Relaxed structures: amorphous SiO2/HfO2 with an oxide layer of 75% B and 25% Mg

Each slab has the added oxide between SiO2 below and HfO2 above. Learned potentials melted, quenched and relaxed it. DFT then relaxed only its middle, for up to 12 steps.

A slab (B6Hf24Mg2O107Si24), relaxed in r2SCAN:
163
Lattice="10.5 0 0 0 10.5 0 0 0 28" pbc="T T F"
O 5.556 5.339 5.077
O 2.915 6.08 5.104
O 3.831 10.454 5.117
O 4.749 7.971 5.198
O 6.627 9.704 5.22
O 1.243 9.675 5.351
O 7.293 3.114 5.629
Si 4.431 6.442 5.583
O 9.223 9.119 5.619
O 1.045 4.351 5.738
O 0.517 7.113 5.736
Si 5.069 9.499 5.656
Si 2.395 0.167 5.915
O 1.891 1.73 5.97
O 9.864 2.401 6.041
Si 1.555 5.878 5.994
Si 6.113 4.17 6.076
Si 0.204 8.68 6.128
Si 7.862 9.688 6.297
Si 0.844 2.901 6.474
O 4.822 3.277 6.548
Si 8.362 2.306 6.607
O 8.015 0.734 6.786
O 4.457 6.346 7.197
O 5.171 9.845 7.255
O 6.718 4.893 7.414
O 2.683 10.059 7.402
O 7.599 8.615 7.512
O 1.917 5.953 7.575
O 0.293 8.938 7.735
Si 4.509 2.993 8.127
O 8.348 3.036 8.078
O 0.941 3.118 8.088
Si 4.021 10.445 8.237
O 3.85 1.557 8.326
Si 3.371 5.82 8.259
Si 7.117 3.914 8.658
O 3.652 4.265 8.677
O 5.863 2.977 9.002
Si 7.633 8.719 9.218
Si 0.224 8.718 9.332
O 3.293 6.651 9.61
Si 1.053 3.264 9.707
O 9.168 8.693 9.69
O 7.072 10.163 9.739
O 3.593 10.136 9.777
O 0.768 7.289 9.863
O 7.796 4.514 9.978
O 1.936 1.963 10.105
O 0.984 9.951 10.06
O 1.562 4.738 10.242
O 6.896 7.582 10.171
Si 2.255 0.394 10.429
Si 1.914 6.316 10.43
O 10.132 3.188 10.484
O 7.868 1.972 10.735
Si 8.599 3.387 10.87
Si 7.311 0.501 11.128
Si 6.375 7.346 11.741
O 4.812 7.843 11.692
O 5.797 0.672 11.758
O 2.316 6.721 11.93
O 2.487 0.485 12.007
O 6.382 5.758 12.218
O 8.34 10.384 12.215
O 8.33 4.011 12.36
O 5.731 3.162 12.507
Si 3.505 7.597 12.59
Si 6.754 4.339 12.892
O 7.18 8.143 12.889
Si 5.55 1.615 13.061
O 2.807 8.952 13.172
B 2.457 10.299 13.156
B 1.175 4.29 13.404
O 0.318 5.202 13.357
O 1.994 3.341 13.502
O 4.046 6.731 13.846
O 4.238 1.499 13.95
O 6.809 1.137 14.031
Hf 8.104 9.542 14.027
Mg 9.16 4.636 14.196
O 1.937 0.311 14.31
O 7.113 4.148 14.474
O 9.537 2.768 14.744
O 9.884 8.759 14.7
Hf 2.716 2.211 15.131
B 3.717 7.037 15.112
Mg 1.387 9.145 15.15
Hf 7.532 2.312 15.516
O 2.579 7.62 15.519
O 3.762 3.818 15.666
O 7.417 8.305 15.662
O 8.291 0.376 15.907
O 9.154 5.662 15.88
B 10.09 2.78 16.011
O 4.651 6.764 16.111
O 0.892 2.573 16.276
Hf 9.277 7.578 16.32
O 6.078 2.227 16.824
O 9.003 3.045 16.939
O 4.758 9.267 16.854
O 3.29 1.484 16.971
Hf 4.464 4.821 17.131
O 6.393 5.453 17.097
O 1.872 9.44 17.104
B 8.207 10.2 17.131
Hf 6.266 7.623 17.27
O 2.837 5.926 17.527
O 9.336 9.484 17.542
Hf 5.144 0.583 17.556
Hf 3.257 7.949 17.559
Hf 8.39 4.933 17.737
O 0.207 7.195 17.697
O 7.043 10.143 17.829
O 8.086 7.054 17.972
Hf 0.639 9.211 18.564
Hf 2.291 1.905 18.75
O 2.195 3.84 18.803
Hf 1.272 5.703 18.794
O 4.904 7.505 18.806
O 0.767 0.666 18.917
O 9.987 4.721 18.919
O 4.072 0.77 19.196
O 4.929 4.461 19.169
O 2.039 7.755 19.198
O 7.308 4.475 19.368
B 6.122 4.981 19.612
O 0.635 2.356 20.787
O 5.885 2.356 20.785
O 0.636 5.856 20.789
O 5.886 5.858 20.787
O 0.639 9.351 20.792
O 5.887 9.354 20.788
O 3.358 2.364 20.981
O 8.608 2.355 20.979
O 3.357 5.867 20.983
O 8.609 5.859 20.983
O 3.358 9.361 20.983
O 8.61 9.355 20.982
Hf 4.473 0.612 21.269
Hf 9.724 0.607 21.27
Hf 4.473 4.115 21.269
Hf 9.723 4.107 21.27
Hf 4.476 7.613 21.271
Hf 9.727 7.607 21.274
Hf 1.888 2.362 22.371
Hf 7.136 2.355 22.37
Hf 1.888 5.863 22.375
Hf 7.138 5.857 22.372
Hf 1.891 9.36 22.376
Hf 7.139 9.355 22.372
O 0.592 0.612 22.745
O 5.841 0.61 22.744
O 0.592 4.112 22.745
O 5.842 4.111 22.743
O 5.846 7.608 22.745
O 3.034 0.614 22.794
O 8.283 0.606 22.794
O 3.034 4.114 22.795
O 8.283 4.104 22.793
O 0.597 7.607 22.75
O 3.04 7.614 22.802
O 8.288 7.608 22.8

A slab (B6Hf24Mg2O107Si24), relaxed in r2SCAN:
163
Lattice="10.5 0 0 0 10.5 0 0 0 28" pbc="T T F"
O 7.792 6.409 5.167
O 9.318 0.576 5.281
O 6.5 4.325 5.32
O 5.131 6.697 5.275
O 0.735 9.336 5.305
O 4.4 3.028 5.357
O 9.634 3.344 5.451
O 1.735 3.892 5.542
O 7.236 1.981 5.606
O 2.828 7.731 5.564
Si 6.416 5.857 5.742
O 10.344 5.91 5.658
Si 8.843 1.992 5.941
Si 5.953 2.95 5.922
O 9.013 8.357 5.92
Si 9.833 9.723 6.017
Si 0.259 4.372 6.061
Si 9.035 6.769 6.122
Si 2.049 9.017 6.162
Si 3.193 3.701 6.27
O 2.794 10.474 6.27
Si 3.943 6.858 6.378
O 3.531 5.275 6.751
O 3.059 2.506 7.393
O 6.294 5.914 7.371
O 9.304 1.963 7.51
O 5.747 2.725 7.511
Si 2.815 0.906 7.622
O 4.352 7.884 7.614
O 1.593 8.544 7.645
O 9.842 10.011 7.617
O 0.318 4.396 7.689
O 8.743 6.346 7.695
Si 10.226 0.905 8.344
O 1.346 0.961 8.313
O 3.918 0.04 8.507
Si 7.461 5.685 8.473
O 7.516 4.09 8.79
Si 4.174 8.921 8.868
Si 6.127 3.274 8.965
Si 0.906 4.967 9.083
O 2.512 4.94 9.164
Si 1.412 8.048 9.201
O 0.682 6.586 9.269
O 5.094 4.448 9.386
O 2.958 8.222 9.73
O 5.497 8.971 9.794
O 9.869 1.345 9.862
O 7.266 6.4 9.9
O 6.109 2.032 9.997
O 3.398 2.683 9.998
Si 3.651 4.287 10.073
O 0.307 3.913 10.188
O 0.576 8.984 10.259
Si 0.167 2.412 10.796
B 2.927 1.817 10.905
O 1.609 1.675 11.109
Si 5.525 1.583 11.448
Si 5.853 9.128 11.374
Si 7.325 6.528 11.524
O 3.882 1.097 11.609
O 3.666 4.78 11.573
O 6.254 0.161 11.78
O 7.045 8.127 11.79
Si 0.642 9.133 11.892
O 8.805 6.091 12.024
O 4.508 8.784 12.192
O 9.982 2.443 12.264
O 6.239 5.656 12.335
O 2.235 9.346 12.325
O 5.638 2.81 12.452
B 3.251 8.371 12.512
O 10.326 10.383 12.471
O 0.089 7.838 12.626
O 0.843 5.37 12.739
Si 10.061 6.367 13.01
Hf 4.818 4.562 13.171
O 3.002 7.271 13.218
Si 10.441 1.272 13.327
Mg 3.128 0.344 13.512
B 1.4 4.585 13.697
O 1.477 1.423 13.828
O 2.732 4.349 13.965
O 3.916 1.866 14.531
O 9.445 1.261 14.619
O 0.57 3.915 14.602
O 9.668 6.231 14.564
O 4.895 5.899 14.889
O 3.835 9.436 14.882
O 5.755 3.383 14.968
B 5.143 2.131 15.062
Hf 3.448 7.4 15.19
Mg 7.718 2.257 15.351
Hf 2.176 2.757 15.46
O 5.925 1.11 15.594
O 8.056 4.119 16.097
Hf 9.879 4.946 16.06
Hf 6.185 5.186 16.305
O 1.435 1.244 16.446
O 2.013 7.06 16.441
Hf 10.206 0.42 16.516
O 10.428 9.016 16.524
Hf 5.015 9.869 16.489
O 7.256 6.795 16.742
O 3.674 3.048 16.8
O 4.57 7.928 16.829
O 8.404 1.371 16.95
O 1.097 3.968 17.023
O 9.975 6.104 17.579
O 3.88 0.216 17.738
O 6.806 9.819 17.783
O 5.116 5.335 17.886
Hf 0.524 7.712 17.891
B 1.831 4.166 18.184
Hf 3.834 2.026 18.405
Hf 7.336 7.854 18.356
Hf 3.79 6.803 18.515
O 10.46 0.409 18.565
Hf 7.414 1.134 18.588
O 2.354 5.327 18.589
O 5.822 2.31 18.748
O 2.083 2.991 18.991
O 2.211 8.098 18.987
O 9.163 8.291 18.99
O 5.513 7.912 19.135
O 9.231 2.327 19.165
B 10.266 1.434 19.356
O 0.371 1.607 20.663
O 3.868 1.609 20.663
O 7.369 1.609 20.664
O 0.371 6.859 20.655
O 3.872 6.86 20.655
O 7.373 6.86 20.657
O 3.868 4.134 20.85
O 7.374 9.389 20.849
O 0.371 4.135 20.853
O 7.37 4.136 20.852
O 0.371 9.386 20.852
O 3.876 9.387 20.852
Hf 2.119 3.017 21.145
Hf 5.619 3.02 21.142
Hf 9.119 3.02 21.144
Hf 2.123 8.271 21.135
Hf 5.624 8.271 21.136
Hf 9.121 8.271 21.138
Hf 0.372 0.354 22.247
Hf 3.874 0.355 22.246
Hf 7.373 0.355 22.246
Hf 0.372 5.607 22.24
Hf 3.87 5.607 22.238
Hf 7.371 5.608 22.24
O 2.119 1.648 22.621
O 5.616 1.652 22.619
O 9.123 1.65 22.619
O 2.12 6.9 22.608
O 5.621 6.903 22.61
O 9.124 6.901 22.612
O 2.122 4.458 22.67
O 5.619 4.462 22.664
O 9.12 4.46 22.667
O 2.124 9.706 22.665
O 5.626 9.708 22.668
O 9.119 9.707 22.671

A slab (B6Hf24Mg2O107Si24), relaxed in r2SCAN:
163
Lattice="10.5 0 0 0 10.5 0 0 0 28" pbc="T T F"
O 3.676 7.601 5.005
O 3.082 10.198 5.139
O 5.307 5.463 5.22
O 2.122 2.226 5.302
O 2.661 4.949 5.295
O 0.123 4.007 5.497
O 5.762 9.239 5.512
Si 3.829 6.07 5.602
O 0.396 0.261 5.73
O 7.292 7.121 5.745
Si 4.127 9.036 5.684
O 7.866 4.524 5.754
O 8.358 9.813 5.809
Si 1.979 0.696 5.878
O 8.884 2.026 5.855
Si 1.704 3.715 5.858
Si 6.698 5.622 6.101
Si 9.169 3.607 6.179
Si 7.172 8.71 6.178
Si 9.377 0.523 6.307
O 3.804 6.419 7.185
O 4.008 9.13 7.301
O 2.336 0.606 7.472
O 1.901 3.538 7.461
O 6.119 5.39 7.653
O 9.402 3.874 7.764
O 7.287 8.563 7.812
O 9.405 0.626 7.934
O 8.967 6.445 8.048
Si 3.455 10.267 8.296
Si 4.685 5.792 8.376
Si 9.754 5.168 8.669
O 0.86 5.498 8.721
Si 8.414 7.812 8.722
O 4.608 0.813 8.819
Si 2.035 4.339 8.828
O 3.613 4.724 9.007
O 9.37 9.001 9.213
Si 8.937 0.082 9.404
O 2.929 9.375 9.513
O 5.04 6.792 9.588
O 7.287 0.499 9.806
O 1.687 3.315 10.018
Si 5.628 0.851 10.123
O 7.681 7.399 10.089
O 9.306 4.746 10.178
O 10.056 0.495 10.52
O 5.375 2.375 10.759
Si 3.449 9.375 11.045
O 4.869 10.245 11.107
Si 4.919 6.701 11.208
O 4.745 5.093 11.492
Si 1.586 3.226 11.627
O 3.778 7.847 11.569
Si 0.656 0.309 11.744
Si 7.773 7.407 11.691
O 2.133 10.062 11.722
Si 4.731 3.494 11.802
Si 9.459 4.843 11.826
O 0.982 1.834 12.123
O 0.54 4.401 12.095
O 8.934 6.361 12.08
O 6.228 7.089 12.076
O 3.155 3.219 12.155
O 8.145 8.817 12.414
O 8.369 3.815 12.525
O 10.419 10.017 12.916
O 5.721 3.278 13.124
Si 9.188 9.235 13.583
Si 7.226 3.857 13.683
O 5.415 0.013 14.191
O 7.067 5.367 14.171
O 10.017 5.551 14.243
O 9.698 7.974 14.404
O 3.056 4.516 14.73
B 10.269 6.764 14.707
B 4.743 9.575 14.673
O 8.586 10.316 14.662
Mg 5.539 1.845 14.76
O 7.348 2.788 14.913
B 2.647 3.122 14.905
O 4.913 5.996 14.912
B 6.303 6.216 14.931
O 1.314 2.903 14.976
Mg 1.08 4.875 15.129
O 3.677 2.289 15.214
O 4 8.676 15.163
B 4.189 4.986 15.444
O 6.829 7.289 15.546
O 0.835 6.825 15.653
B 8.943 0 15.952
O 9.303 1.234 16.501
O 4.493 4.455 16.658
O 6.983 4.668 16.928
O 8.903 9.46 16.874
O 5.705 1.846 16.95
Hf 7.632 2.816 17.022
O 9.448 3.825 17.077
O 1.987 3.935 17.107
O 2.073 9.173 17.131
O 5.743 9.398 17.146
O 2.203 1.369 17.167
Hf 3.957 8.199 17.205
Hf 0.502 2.506 17.257
Hf 3.82 2.573 17.348
O 9.181 6.919 17.336
Hf 7.295 7.772 17.441
Hf 0.655 7.645 17.494
O 2.592 6.726 17.715
O 5.339 6.887 17.823
O 7.591 1.201 18.532
Hf 5.844 5.076 18.505
Hf 5.803 0.183 18.63
Hf 9.095 5.248 18.596
Hf 2.17 10.477 18.647
O 0.326 1.094 18.744
Hf 2.089 5.058 18.722
Hf 9.165 10.458 18.697
O 4.008 1.143 18.845
O 0.428 6.215 18.91
O 3.97 3.961 19.046
O 7.42 6.355 18.985
O 3.883 9.106 19.043
O 0.496 3.697 19.107
O 7.476 3.74 19.099
O 0.357 9.055 19.062
O 7.474 9.145 19.096
O 2.199 10.207 20.749
O 5.699 10.21 20.743
O 9.19 10.209 20.745
O 2.2 4.959 20.753
O 5.703 4.962 20.755
O 9.192 4.96 20.757
O 2.203 2.43 20.942
O 5.7 2.433 20.947
O 9.198 2.433 20.945
O 2.202 7.68 20.945
O 5.704 7.679 20.948
O 9.201 7.68 20.945
Hf 0.451 3.547 21.234
Hf 3.952 3.546 21.235
Hf 7.449 3.55 21.238
Hf 0.45 8.795 21.23
Hf 3.954 8.794 21.229
Hf 7.451 8.796 21.229
Hf 2.201 0.957 22.332
Hf 5.699 0.956 22.332
Hf 9.197 0.959 22.331
Hf 2.202 6.21 22.337
Hf 5.703 6.209 22.341
Hf 9.2 6.21 22.341
O 0.452 4.913 22.708
O 3.951 4.912 22.71
O 7.448 4.913 22.719
O 0.443 10.162 22.701
O 3.953 10.16 22.702
O 7.446 10.163 22.703
O 0.452 2.103 22.754
O 3.948 2.102 22.761
O 7.449 2.105 22.761
O 0.451 7.356 22.759
O 3.952 7.354 22.759
O 7.454 7.358 22.763

A slab (B6Hf24Mg2O107Si24), relaxed in r2SCAN:
163
Lattice="10.5 0 0 0 10.5 0 0 0 29" pbc="T T F"
O 2.317 4.683 5.487
O 10.159 4.002 5.649
O 4.77 3.497 5.68
O 4.715 6.122 5.758
O 7.372 3.883 6.039
Si 3.841 4.795 6.079
O 1.594 2.268 6.261
Si 1.159 3.825 6.276
O 6.919 7.622 6.291
O 6.469 1.469 6.513
O 2.811 0.039 6.633
Si 6.066 3.047 6.564
Si 8.874 3.632 6.601
O 8.157 9.908 6.634
Si 5.41 7.195 6.768
O 4.389 8.449 6.836
O 8.982 2.022 6.894
O 9.612 7.793 7.048
Si 7.846 0.887 7.19
Si 8.081 8.376 7.175
Si 2.26 1.358 7.41
Si 3.17 9.232 7.526
O 3.602 4.779 7.679
O 1.856 8.238 7.693
O 1.033 4.197 7.862
O 8.996 4.578 7.924
O 5.712 3.369 8.135
O 3.384 2.216 8.222
Si 0.318 7.854 8.169
O 5.585 6.609 8.283
O 1.217 0.791 8.512
Si 4.162 3.597 8.621
O 7.567 8.204 8.735
O 7.768 0.681 8.776
Si 10.361 4.846 8.776
O 0.245 6.421 8.942
O 3.718 9.927 8.903
O 10.392 9.069 9.145
Si 6.459 7.293 9.453
Si 0.496 10.462 9.742
Si 8.196 1.168 10.248
O 4.046 4.042 10.164
O 10.311 4.216 10.245
Si 4.192 9.146 10.226
O 5.581 8.334 10.291
O 9.742 0.726 10.415
O 7.056 6.179 10.431
O 3.064 7.96 10.39
O 8.185 2.764 10.487
O 1.484 10.186 11.015
O 4.532 10.399 11.199
O 7.146 0.553 11.313
Si 9.255 3.655 11.346
B 7.069 5.244 11.412
Si 4.361 4.571 11.666
O 5.969 4.607 11.889
Si 2.813 7.334 11.873
O 8.298 4.913 11.953
O 3.848 6.075 11.994
Si 5.809 0.224 12.14
O 1.341 6.738 12.23
Si 2.013 10.062 12.544
O 9.873 3.114 12.684
O 3.694 3.498 12.69
O 3.026 8.763 12.688
O 2.67 0.983 12.94
O 5.284 1.442 13.107
O 6.156 9.483 13.112
Si 3.793 2.042 13.393
B 1.211 6.45 13.591
O 0.827 9.66 13.614
Mg 9.246 4.478 13.879
O 0.072 5.922 14.097
O 2.291 6.803 14.376
Hf 6.682 9.213 14.925
B 1.118 9.293 14.896
O 3.584 2.219 15.004
O 7.676 7.537 14.972
O 5.508 5.861 15.232
O 8.15 10.45 15.345
O 8.213 5.165 15.414
O 2.381 9.741 15.382
Mg 9.606 6.847 15.482
Si 7.003 6.166 15.721
O 0.273 8.566 15.675
Hf 3.643 6.486 15.799
O 2.98 4.658 15.921
O 5.116 8.461 15.903
O 10.061 1.282 15.978
B 9.185 0.264 16.136
Si 3.215 3.132 16.274
B 2.662 10.176 16.617
O 3.845 0.012 17.21
O 1.983 2.61 17.254
O 7.005 6.764 17.32
O 4.375 2.985 17.417
O 1.992 7.119 17.373
O 9.402 10.06 17.387
O 7.098 2.662 17.515
O 9.645 6.749 17.49
O 1.585 10.204 17.558
O 4.431 6.595 17.695
O 6.588 10.106 17.652
Hf 0.312 8.303 17.829
Hf 0.25 1.513 17.85
Hf 5.555 8.233 17.895
Hf 5.634 1.432 17.96
O 10.055 3.437 18.105
B 10.494 4.418 18.97
Hf 8.068 3.208 19.129
Hf 8.208 6.612 19.066
Hf 2.989 6.726 19.094
Hf 8.14 10.098 19.131
O 9.258 1.323 19.227
Hf 3.009 3.162 19.165
Hf 2.904 10.253 19.235
O 9.323 8.445 19.339
O 4.079 8.571 19.252
O 4.133 1.389 19.433
O 1.272 4.621 19.398
O 3.749 4.892 19.464
O 6.816 8.274 19.542
O 1.525 1.393 19.579
O 6.763 1.382 19.65
O 6.958 4.893 19.563
O 9.438 5.022 19.573
O 1.525 8.438 19.575
O 2.665 3.134 21.255
O 7.915 3.131 21.259
O 2.66 6.641 21.253
O 7.912 6.63 21.257
O 2.667 10.133 21.251
O 7.918 10.126 21.259
O 0.139 3.134 21.447
O 0.136 6.635 21.447
O 5.387 6.633 21.45
O 0.141 10.133 21.446
O 5.392 3.133 21.452
O 5.392 10.132 21.452
Hf 1.257 1.384 21.736
Hf 6.507 1.382 21.745
Hf 1.254 4.886 21.738
Hf 6.504 4.884 21.743
Hf 1.256 8.384 21.735
Hf 6.505 8.382 21.742
Hf 3.92 3.132 22.839
Hf 9.172 3.131 22.84
Hf 3.917 6.634 22.838
Hf 9.17 6.632 22.839
Hf 3.92 10.131 22.837
Hf 9.175 10.13 22.838
O 2.628 1.385 23.208
O 7.881 1.384 23.214
O 2.625 4.888 23.209
O 7.878 4.884 23.213
O 2.627 8.389 23.209
O 7.878 8.382 23.215
O 5.069 1.382 23.265
O 10.321 1.381 23.26
O 5.065 4.883 23.265
O 10.319 4.883 23.262
O 5.068 8.38 23.265
O 10.32 8.383 23.262

A slab (B6Hf24Mg2O107Si24), relaxed in r2SCAN:
163
Lattice="10.5 0 0 0 10.5 0 0 0 29" pbc="T T F"
O 1.498 8.148 5.412
O 4.139 8.991 5.541
O 9.318 9.075 5.513
O 3.448 6.298 5.831
O 6.758 9.815 5.781
Si 2.994 7.885 6.014
Si 0.307 8.926 6.203
O 0.81 10.486 6.306
Si 8.231 9.89 6.439
Si 5.265 9.789 6.467
O 5.073 0.924 6.642
O 8.931 0.849 6.831
O 4.364 3.748 6.872
O 0.397 2.699 7.084
Si 3.603 5.219 7.092
Si 0.012 1.104 7.194
Si 4.455 2.186 7.479
O 2.082 4.79 7.523
O 2.825 8.132 7.622
O 10.45 8.149 7.621
O 2.952 1.601 7.677
O 5.263 8.869 7.845
O 8.076 9.159 7.872
Si 1.056 3.74 8.192
O 4.382 6.175 8.2
O 8.307 6.559 8.292
Si 4.171 7.804 8.481
Si 9.045 8.014 8.45
O 0.596 0.721 8.692
O 5.297 2.321 8.878
Si 2.056 1.378 9.01
O 6.665 4.502 8.993
O 10.365 4.466 8.999
O 1.802 2.961 9.431
Si 7.549 5.738 9.483
Si 5.603 3.604 9.857
O 4.246 8.12 10.039
O 9.168 8.426 10.046
O 6.528 6.785 10.108
O 2.773 0.628 10.228
O 4.271 4.287 10.371
O 6.701 9.352 10.486
Si 9.884 4.231 10.582
O 8.581 5.174 10.626
Si 5.735 8.044 10.679
O 9.768 2.662 11.011
O 6.525 3.143 11.134
Mg 2.618 3.872 11.133
Si 8.24 9.306 11.079
O 8.754 0.305 11.377
O 0.469 4.844 11.707
Si 2.327 0.854 11.823
O 0.752 0.407 11.85
Si 9.904 1.298 11.967
O 2.357 2.379 12.188
O 5.524 7.752 12.224
O 8.052 8.549 12.535
O 5.037 1.769 12.748
Si 6.178 2.88 12.671
O 3.301 10.427 12.779
Si 6.568 8.484 13.206
Si 0.114 4.954 13.366
O 5.988 9.977 13.432
Si 4.675 0.415 13.526
O 9.785 1.736 13.549
O 5.72 4.229 13.526
O 7.392 2.359 13.553
O 9.153 4.312 13.692
O 0.246 6.436 13.938
O 1.178 3.988 14.065
O 1.77 8.214 14.073
Si 8.767 2.803 14.281
O 3.673 3.373 14.328
O 4.069 8.011 14.389
B 4.76 4.137 14.47
O 6.457 7.615 14.559
B 1.073 7.235 14.728
B 2.888 8.639 14.735
O 4.459 0.667 15.138
Si 2.249 3.475 15.128
B 5.209 7.816 15.171
O 5.014 4.819 15.713
O 2.792 9.58 15.74
O 8.469 2.951 15.884
O 1.798 2.243 16.014
B 3.695 0.044 16.11
O 2.608 4.753 16.092
O 1.257 7.08 16.062
Mg 7.019 4.526 16.381
B 3.845 5.08 16.512
O 5.136 7.949 16.491
O 3.841 0.425 17.428
O 4.011 5.678 17.689
O 10.275 0.94 17.801
O 7.054 5.983 17.767
O 6.897 0.881 17.901
O 6.686 3.378 17.904
Hf 1.456 2.183 18.029
O 10.371 3.441 17.977
O 10.183 6.129 18.006
Hf 1.379 7.393 18.021
O 10.248 8.654 17.993
Hf 8.621 2.102 18.076
O 3.438 3.071 18.08
O 6.98 8.541 18.19
Hf 5.161 1.95 18.326
Hf 5.246 7.334 18.336
O 3.3 8.184 18.275
Hf 8.618 7.326 18.489
O 1.773 0.611 19.323
O 1.78 5.82 19.318
Hf 10.395 10.066 19.433
Hf 3.426 4.6 19.484
Hf 6.872 4.703 19.532
Hf 10.403 4.756 19.48
Hf 3.348 9.786 19.471
Hf 6.926 10.037 19.509
O 5.055 0.588 19.733
O 8.646 0.675 19.666
O 8.575 3.335 19.805
O 5.178 5.832 19.793
O 1.622 3.366 19.901
O 8.558 5.896 19.905
O 1.513 8.643 19.925
O 5.189 3.278 19.963
O 5.153 8.622 19.969
O 8.691 8.66 20.022
O 3.384 4.501 21.609
O 6.866 4.504 21.611
O 10.384 4.505 21.606
O 3.368 9.749 21.606
O 6.887 9.751 21.611
O 10.383 9.756 21.611
O 3.377 1.972 21.793
O 6.872 1.978 21.799
O 10.378 1.982 21.809
O 3.381 7.224 21.8
O 6.884 7.228 21.808
O 10.383 7.228 21.798
Hf 1.63 3.095 22.09
Hf 5.123 3.098 22.094
Hf 8.625 3.093 22.091
Hf 1.631 8.346 22.092
Hf 5.13 8.339 22.09
Hf 8.634 8.347 22.098
Hf 3.375 0.508 23.187
Hf 6.875 0.511 23.189
Hf 10.379 0.509 23.195
Hf 3.38 5.758 23.193
Hf 6.879 5.757 23.195
Hf 10.383 5.762 23.189
O 1.632 1.66 23.618
O 5.122 1.658 23.618
O 8.621 1.659 23.617
O 1.632 4.468 23.561
O 5.125 4.466 23.572
O 8.628 4.468 23.558
O 1.63 6.91 23.619
O 5.129 6.908 23.62
O 8.635 6.908 23.621
O 1.627 9.717 23.567
O 5.125 9.717 23.553
O 8.633 9.719 23.569

A slab (B6Hf24Mg2O107Si24), relaxed in r2SCAN:
163
Lattice="10.5 0 0 0 10.5 0 0 0 29" pbc="T T F"
O 9.98 6.447 5.394
O 8.835 9.25 5.415
O 1.002 4.284 5.74
O 8.344 1.584 5.821
Si 9.176 7.733 6.032
O 8.813 4.104 6.135
O 4.013 0.08 6.196
O 3.7 4.014 6.157
Si 10.143 5.045 6.234
O 7.734 7.048 6.224
O 5.351 8.254 6.188
Si 8.335 0.041 6.343
O 2.123 1.965 6.261
O 6.27 3.27 6.406
Si 2.203 3.553 6.566
O 1.362 9.98 6.619
Si 7.845 2.907 6.657
O 6.756 10.362 6.683
Si 2.582 0.539 6.848
O 5.545 5.747 6.776
Si 5.262 9.753 6.812
Si 6.294 7.138 6.905
Si 5.084 4.227 6.974
O 10.095 8.07 7.329
O 9.394 0.018 7.599
Si 0.196 9.522 7.684
O 10.331 5.324 7.837
O 1.98 3.914 8.154
O 7.871 2.614 8.272
O 2.798 0.661 8.447
O 4.989 9.603 8.399
O 4.756 4.007 8.543
O 6.611 7.559 8.453
Si 0.583 4.335 8.883
O 10.26 2.956 9.056
O 0.914 9.46 9.133
O 4.29 6.814 9.246
Si 5.304 8.156 9.259
Si 8.775 2.666 9.615
Mg 9.946 6.714 9.631
Si 4.65 5.216 9.688
Si 2.003 0.115 9.75
O 0.627 5.316 10.149
O 6.126 5.334 10.296
O 8.723 1.272 10.396
O 8.363 4.023 10.42
O 1.176 1.258 10.548
O 8.261 9.438 10.478
O 3.607 4.588 10.727
O 8.226 6.79 10.707
O 5.908 8.339 10.738
O 3.09 9.999 10.762
B 8.987 0.03 10.958
Si 7.505 5.226 11.094
Si 7.46 8.248 11.216
O 3.745 1.967 11.549
O 10.095 10.2 11.69
Si 3.602 3.513 11.961
Si 3.471 0.422 12.126
Si 0.627 0.921 12.092
O 2.055 3.694 12.553
O 7.402 5.152 12.635
O 7.466 8.475 12.79
O 1.984 0.51 12.877
O 10.226 2.003 12.869
O 4.774 3.972 12.946
O 4.685 10.344 12.902
O 8.079 0.896 13.061
Si 1.212 4.924 13.079
B 8.918 1.857 13.436
O 10.202 4.952 13.358
O 2.114 6.162 13.467
Mg 6.399 0.133 13.703
B 7.596 8.052 14.116
O 8.605 2.833 14.39
Hf 8.382 4.947 14.429
O 8.229 6.974 14.503
Si 4.926 4.257 14.562
O 4.381 5.781 14.784
O 5.91 1.539 14.944
Si 2.925 6.465 14.894
O 3.185 8.053 14.976
O 6.928 8.92 14.982
O 6.474 4.23 15.09
O 3.906 3.248 15.268
Hf 7.31 2.317 16.077
O 1.991 5.978 16.092
O 3.308 10.391 16.116
Hf 4.289 1.57 16.308
B 6.574 8.532 16.3
Si 3.665 8.851 16.295
O 8.642 0.934 16.437
O 8.859 5.05 16.352
O 5.249 8.589 16.604
O 7.45 8.105 17.247
B 9.704 0.881 17.301
O 5.955 0.951 17.298
O 2.935 8.244 17.633
O 10.15 10.181 17.742
O 10.225 2.074 17.753
O 3.547 2.47 17.874
O 6.933 3.122 17.906
Hf 8.675 6.255 17.888
O 10.42 7.36 18.014
Hf 1.746 6.389 18.057
O 3.638 5.613 18.488
O 6.839 6.044 18.682
O 1.32 4.561 18.794
Hf 6.62 0.98 19.152
O 8.998 4.748 19.204
Hf 6.763 8.288 19.335
Hf 10.168 9.032 19.304
O 7.991 9.927 19.343
Hf 10.357 3.16 19.353
Hf 3.211 3.551 19.389
B 4.609 5.918 19.391
O 5.27 9.782 19.406
Hf 7.013 4.129 19.564
Hf 3.163 9.035 19.561
O 1.491 9.929 19.665
O 4.87 7.223 19.84
O 8.374 2.238 19.924
O 1.866 7.38 19.879
O 8.623 7.528 19.866
O 5.236 2.173 19.976
O 1.632 2.35 19.983
O 5.057 4.777 20.005
O 3.324 3.383 21.556
O 6.829 3.388 21.558
O 10.325 3.384 21.553
O 3.339 8.637 21.564
O 6.835 8.638 21.568
O 10.33 8.634 21.565
O 10.331 0.86 21.747
O 3.33 0.861 21.753
O 6.831 0.864 21.76
O 3.33 6.114 21.751
O 6.83 6.114 21.758
O 10.33 6.113 21.751
Hf 1.579 1.978 22.038
Hf 5.079 1.979 22.044
Hf 8.582 1.979 22.041
Hf 1.581 7.229 22.046
Hf 5.082 7.23 22.05
Hf 8.582 7.233 22.051
Hf 3.327 4.643 23.137
Hf 6.829 4.644 23.142
Hf 10.328 4.643 23.136
Hf 3.332 9.895 23.145
Hf 6.832 9.896 23.149
Hf 10.332 9.897 23.143
O 1.577 3.354 23.506
O 5.077 3.353 23.511
O 8.579 3.355 23.51
O 1.584 8.604 23.515
O 5.082 8.607 23.52
O 8.582 8.606 23.523
O 1.578 0.547 23.569
O 5.079 0.546 23.573
O 8.585 0.547 23.57
O 1.579 5.793 23.567
O 5.076 5.793 23.573
O 8.581 5.794 23.571
